Cubic ZnAgRhH6 from first principles

ZnAgRhH6 was modelled from CaAgRhH6 (F-43m; itself a constructed crystal) by replacing Ca by Zn.

Method
Structure relaxed by r2SCAN in our DFT code. Also run on that structure: the hybrid HSE06 (our DFT code) and PBEsol+SOC (VASP). Relaxed separately: PBEsol (our DFT code).

Computing times, on virtual CPUs of a shared Intel Xeon server
Method | k-points | One run
r2SCAN (our DFT code) | 7×7×7 | 27 s on 1 CPU
PBEsol (our DFT code) | 7×7×7 | 49 s on 1 CPU
PBEsol+SOC (VASP) | 7×7×7 | not given
MS2 (GPAW) | 7×7×7 | not given
LMBJ (VASP) | 7×7×7 | not given
sX-LDA (VASP) | 4×4×4 | not given
HSE06 (our DFT code) | 4×4×4 | 71 s on 1 CPU
RPA@r2SCAN (VASP) | n/a | not given
HSE06+BSE (VASP) | 7×7×7 | not given
PBEsol+DMFT (w2dynamics) | 16×16×16 | not given
One run is the wall time to compute the 9-atom cell from scratch, at fixed geometry with those k-points, plus any analysis of its bands, orbitals and charges, which differs between methods. The time of a method with +BSE in its name includes its semilocal bands and screening, but not the run whose gap it borrows. The RPA's time for a cell covers about twenty starts of its program, on the primitive cell and several k-meshes, which count as one run. DMFT's k-points and times are for primitive cells, which can have fewer atoms, and one run covers its bands and all the iterations of its loop.

A machine-learned potential finds that this structure, once disturbed, distorts and gains at least 85 meV per atom.

Structure
The crystal is cubic (F-43m). Its primitive cell in extended XYZ format, in Å:
9
Lattice="0 3.3356 3.3356 3.3356 0 3.3356 3.3356 3.3356 0" pbc="T T T"
H 3.361 5.003 5.003
H 5.003 5.003 6.646
H 6.646 5.003 5.003
H 5.003 5.003 3.361
H 5.003 3.361 5.003
H 5.003 6.646 5.003
Zn 0 0 0
Rh 5.003 5.003 5.003
Ag 3.336 3.336 3.336

Stability
At 0 K, r2SCAN finds it unstable, with imaginary vibration at the zone centre (down to 529i cm⁻¹). In r2SCAN it is unstable against its elements. The RPA's numerical error is about 5 meV per atom in a crystal with a clear gap and 15 in one without, or at times three times that, so it doesn't resolve smaller differences. In RPA@r2SCAN (VASP), at the r2SCAN geometry, this crystal's formation energy from the elements is 0.165 eV/atom.

Properties
Property | r2SCAN | HSE06 | PBEsol | PBEsol+SOC
Band gap (eV) | 1.85 | 2.49 | 1.27 | 1.37
Formation energy (eV/atom) | 0.105 | n/a | 0.065 | n/a
Volume per atom (Å³) | 8.25 | n/a | 7.94 | n/a
Harmonic-mean electron mass (m_e) | 0.599 | n/a | 0.552 | n/a
Harmonic-mean hole mass (m_e) | 0.79 | n/a | 0.68 | n/a
Long-wavelength refractive index | 2.60 | n/a | 2.87 | n/a

In r2SCAN the gap is indirect; the valence edge is mainly H s and Ag d. LMBJ in the program VASP disagrees on the harmonic-mean hole mass, giving 1.24 m_e. Dynamical mean-field theory (PBEsol+DMFT in w2dynamics; U = 4.5 eV and J = 0.67 eV on Rh d) describes the paramagnet at 600 K. Such results depend on U and J, and a gap is typically 0.6 eV off. The paramagnet is an insulator, whose states are 3% Rh d just below the gap and 13% just above. It has a gap of about 1.4 eV and no large unscreened d moment. Excitons were added by the Bethe-Salpeter equation (HSE06+BSE, in VASP), on r2SCAN bands moved rigidly to the gap of HSE06. In tests, such excitons' binding energies lay 10 to 90% above those of published calculations. The ions are held still. In a polar crystal their screening weakens the real binding, at times severalfold if it is well under 1 eV. The equation's k-mesh and limited bands can put its refractive index 5% off, or 10% near the absorption edge. HSE06's gap is often 1 to 3 eV too narrow in a wide-gap crystal, and about 1 eV in a thin film, which puts the excitons too low by as much, and an index up to 15% too high. In HSE06+BSE, the lowest direct exciton's binding energy is 0.32 eV, the lowest bright exciton's energy is 2.88 eV and the mean refractive index at 589 nm is 2.92. The binding energy counts from the smallest direct gap, and that exciton is bright.